Relaxed structures from a DFT study of SiH3(NiPr2) adsorbed on Si(100)-(2×1), with one H on each dimer atom

They can include metastable forms and reference structures, such as a clean host or a free molecule. Learned potentials proposed many of the starting structures, and made any amorphous part.

A slab (C6H41NSi57), relaxed in r2SCAN+rVV10 with the first 32 atoms held:
105
Lattice="10.8715 0 0 0 10.8715 0 0 0 31" pbc="T T F"
H 0.806 0.806 5.006
H 6.239 0.804 5
H 1.912 1.912 5.006
H 7.35 1.914 5
H 3.524 3.524 5.006
H 8.957 3.522 5
H 4.63 4.63 5.006
H 10.068 4.632 5
H 0.804 6.239 5
H 6.242 6.242 5.006
H 7.348 7.348 5.006
H 1.914 7.35 5
H 3.522 8.957 5
H 8.959 8.959 5.006
H 4.632 10.068 5
H 10.066 10.066 5.006
Si 0 0 5.928
Si 5.436 0 5.928
Si 2.718 2.718 5.928
Si 8.154 2.718 5.928
Si 0 5.436 5.928
Si 5.436 5.436 5.928
Si 2.718 8.154 5.928
Si 8.154 8.154 5.928
Si 4.077 1.359 7.287
Si 9.513 1.359 7.287
Si 1.359 4.077 7.287
Si 6.795 4.077 7.287
Si 4.077 6.795 7.287
Si 9.513 6.795 7.287
Si 1.359 9.513 7.287
Si 6.795 9.513 7.287
Si 8.131 0.023 8.645
Si 5.458 2.696 8.644
Si 10.849 2.741 8.643
Si 8.178 5.413 8.641
Si 2.695 5.459 8.646
Si 0.024 8.13 8.645
Si 5.412 8.177 8.643
Si 2.741 10.847 8.642
Si 1.358 1.356 9.915
Si 4.077 4.077 9.921
Si 6.797 6.795 9.914
Si 9.514 9.512 9.919
Si 6.793 1.36 10.084
Si 9.515 4.08 10.082
Si 1.359 6.796 10.088
Si 4.072 9.509 10.083
Si 2.715 2.714 11.232
Si 5.439 5.439 11.232
Si 8.154 8.152 11.232
Si 0.003 10.869 11.236
Si 8.156 2.722 11.479
Si -0.001 5.438 11.489
Si 2.715 8.154 11.492
Si 5.43 10.868 11.479
Si 9.589 1.288 12.718
Si 3.996 1.428 12.722
Si 1.434 3.997 12.725
Si 6.724 4.155 12.722
Si 4.155 6.717 12.725
Si 9.434 6.873 12.732
Si 6.864 9.435 12.717
Si 1.28 9.59 12.739
Si 0.503 2.212 13.947
Si 4.936 3.215 13.929
Si 3.238 4.914 13.924
Si 5.943 7.648 13.945
Si 10.343 8.677 13.942
Si 8.645 10.378 13.931
Si 2.209 0.51 13.955
Si 7.645 5.943 13.951
H 0.108 2.587 15.337
H 5.31 2.841 15.327
H 2.902 5.266 15.329
H 8.025 5.564 15.345
H 5.569 8.041 15.337
H 8.268 10.753 15.327
H 2.59 0.138 15.351
H 10.671 8.335 15.357
H 2.331 7.767 15.855
H 0.645 6.075 16.346
H 5.117 5.388 16.551
Si 1.634 7.018 16.936
H 1.569 3.811 17.026
H 3.308 3.536 17.166
H 4.215 7.566 17.264
C 5.27 5.748 17.571
H 6.247 6.233 17.62
C 2.393 3.704 17.736
H 0.853 8.016 17.728
N 2.825 6.151 17.816
C 4.167 6.727 17.969
H 5.296 4.881 18.236
H 2.197 2.819 18.346
C 2.512 4.952 18.609
H 0.377 5.289 18.821
H 3.349 4.8 19.298
C 4.404 7.296 19.369
H 5.38 7.782 19.427
C 1.257 5.149 19.456
H 3.637 8.03 19.62
H 1.07 4.274 20.081
H 1.355 6.025 20.099
H 4.385 6.509 20.127

A slab (C6H41NSi57), relaxed in r2SCAN+rVV10 with the first 32 atoms held:
105
Lattice="10.8715 0 0 0 10.8715 0 0 0 31" pbc="T T F"
H 0.806 0.806 5.006
H 6.239 0.804 5
H 1.912 1.912 5.006
H 7.35 1.914 5
H 3.524 3.524 5.006
H 8.957 3.522 5
H 4.63 4.63 5.006
H 10.068 4.632 5
H 0.804 6.239 5
H 6.242 6.242 5.006
H 7.348 7.348 5.006
H 1.914 7.35 5
H 3.522 8.957 5
H 8.959 8.959 5.006
H 4.632 10.068 5
H 10.066 10.066 5.006
Si 0 0 5.928
Si 5.436 0 5.928
Si 2.718 2.718 5.928
Si 8.154 2.718 5.928
Si 0 5.436 5.928
Si 5.436 5.436 5.928
Si 2.718 8.154 5.928
Si 8.154 8.154 5.928
Si 4.077 1.359 7.287
Si 9.513 1.359 7.287
Si 1.359 4.077 7.287
Si 6.795 4.077 7.287
Si 4.077 6.795 7.287
Si 9.513 6.795 7.287
Si 1.359 9.513 7.287
Si 6.795 9.513 7.287
Si 8.129 0.024 8.643
Si 5.458 2.694 8.642
Si 10.848 2.742 8.645
Si 8.176 5.415 8.644
Si 2.695 5.46 8.643
Si 0.024 8.131 8.642
Si 5.412 8.178 8.646
Si 2.742 10.849 8.644
Si 1.361 1.36 9.918
Si 4.076 4.076 9.915
Si 6.795 6.796 9.921
Si 9.513 9.513 9.915
Si 6.789 1.357 10.083
Si 9.511 4.079 10.084
Si 1.361 6.799 10.082
Si 4.077 9.514 10.087
Si 0 0 11.229
Si 2.72 2.719 11.235
Si 5.433 5.434 11.231
Si 8.155 8.158 11.234
Si 5.432 0.002 11.493
Si 8.147 2.717 11.477
Si 0.001 5.442 11.48
Si 2.717 8.157 11.488
Si 9.582 1.284 12.712
Si 3.997 1.439 12.737
Si 1.435 4.009 12.718
Si 6.714 4.148 12.722
Si 4.152 6.717 12.724
Si 9.44 6.874 12.724
Si 6.871 9.437 12.729
Si 1.279 9.593 12.73
Si 2.186 0.529 13.937
Si 0.488 2.228 13.928
Si 3.222 4.932 13.947
Si 7.652 5.935 13.932
Si 5.952 7.633 13.929
Si 10.363 8.664 13.949
Si 8.662 10.37 13.941
Si 4.926 3.229 13.954
H 0.111 2.6 15.324
H 5.307 2.856 15.349
H 2.834 5.31 15.339
H 8.024 5.561 15.331
H 5.606 7.982 15.334
H 10.743 8.286 15.344
H 8.296 10.77 15.331
H 2.509 0.192 15.353
H 5.097 10.543 15.737
H 3.375 8.94 16.378
H 7.838 8.171 16.565
Si 4.4 9.893 16.88
H 4.212 6.719 17.178
H 6.992 10.401 17.169
H 5.942 6.387 17.304
H 3.667 0.099 17.612
C 8.005 8.576 17.565
H 8.996 9.036 17.588
N 5.576 9.05 17.801
C 5.045 6.623 17.879
C 6.931 9.602 17.917
H 8.011 7.742 18.272
H 4.83 5.785 18.546
C 5.232 7.915 18.672
H 3.117 8.354 18.904
C 7.19 10.24 19.283
H 8.177 10.708 19.307
H 6.076 7.77 19.352
H 6.44 0.131 19.498
C 4.004 8.216 19.529
H 4.152 9.124 20.115
H 7.16 9.497 20.083
H 3.795 7.389 20.211

A slab (C6H41NSi57), relaxed in r2SCAN+rVV10 with the first 32 atoms held:
105
Lattice="10.8715 0 0 0 10.8715 0 0 0 31" pbc="T T F"
H 0.806 0.806 5.006
H 6.239 0.804 5
H 1.912 1.912 5.006
H 7.35 1.914 5
H 3.524 3.524 5.006
H 8.957 3.522 5
H 4.63 4.63 5.006
H 10.068 4.632 5
H 0.804 6.239 5
H 6.242 6.242 5.006
H 7.348 7.348 5.006
H 1.914 7.35 5
H 3.522 8.957 5
H 8.959 8.959 5.006
H 4.632 10.068 5
H 10.066 10.066 5.006
Si 0 0 5.928
Si 5.436 0 5.928
Si 2.718 2.718 5.928
Si 8.154 2.718 5.928
Si 0 5.436 5.928
Si 5.436 5.436 5.928
Si 2.718 8.154 5.928
Si 8.154 8.154 5.928
Si 4.077 1.359 7.287
Si 9.513 1.359 7.287
Si 1.359 4.077 7.287
Si 6.795 4.077 7.287
Si 4.077 6.795 7.287
Si 9.513 6.795 7.287
Si 1.359 9.513 7.287
Si 6.795 9.513 7.287
Si 8.131 0.023 8.644
Si 5.459 2.696 8.643
Si 10.849 2.742 8.644
Si 8.178 5.413 8.643
Si 2.693 5.46 8.644
Si 0.023 8.13 8.644
Si 5.413 8.177 8.643
Si 2.741 10.848 8.642
Si 1.359 1.357 9.916
Si 4.075 4.077 9.917
Si 6.796 6.795 9.916
Si 9.513 9.511 9.919
Si 6.795 1.36 10.083
Si 9.514 4.08 10.084
Si 1.357 6.794 10.086
Si 4.074 9.511 10.083
Si 0.001 -0.001 11.235
Si 2.717 2.715 11.231
Si 5.434 5.439 11.229
Si 8.155 8.151 11.235
Si 5.434 0 11.479
Si 8.155 2.721 11.481
Si 10.87 5.436 11.492
Si 2.715 8.153 11.487
Si 9.59 1.287 12.723
Si 4.002 1.434 12.721
Si 1.438 3.998 12.725
Si 6.717 4.155 12.717
Si 4.15 6.717 12.723
Si 9.434 6.87 12.737
Si 6.867 9.437 12.718
Si 1.281 9.588 12.732
Si 2.215 0.506 13.945
Si 0.511 2.207 13.944
Si 4.936 3.22 13.938
Si 3.234 4.92 13.936
Si 7.632 5.947 13.942
Si 5.936 7.652 13.939
Si 10.351 8.674 13.945
Si 8.65 10.374 13.936
H 2.595 0.136 15.341
H 0.134 2.569 15.343
H 5.326 2.84 15.327
H 2.844 5.297 15.324
H 7.978 5.572 15.344
H 5.573 8.035 15.335
H 10.71 8.323 15.35
H 8.273 10.75 15.332
H 0.409 5.394 15.65
H 2.044 7.582 15.977
H 9.889 4.694 16.489
C 10.753 5.35 16.605
H 10.373 6.349 16.832
H 3.611 7.619 16.791
C 2.546 7.827 16.915
H 2.429 8.897 17.1
H 3.367 3.408 17.254
H 1.067 3.796 17.438
H 4.665 5.458 17.441
C 0.791 4.822 17.712
N 2.057 5.564 17.8
Si 3.519 4.686 17.994
C 1.97 7.009 18.069
H 0.907 7.254 18.154
H 10.02 4.151 18.964
C 0.05 4.762 19.048
H 3.881 4.341 19.403
H 10.614 5.76 19.371
H 3.711 7.186 19.357
C 2.635 7.387 19.391
H 2.51 8.452 19.597
H 0.686 4.335 19.826
H 2.211 6.818 20.219
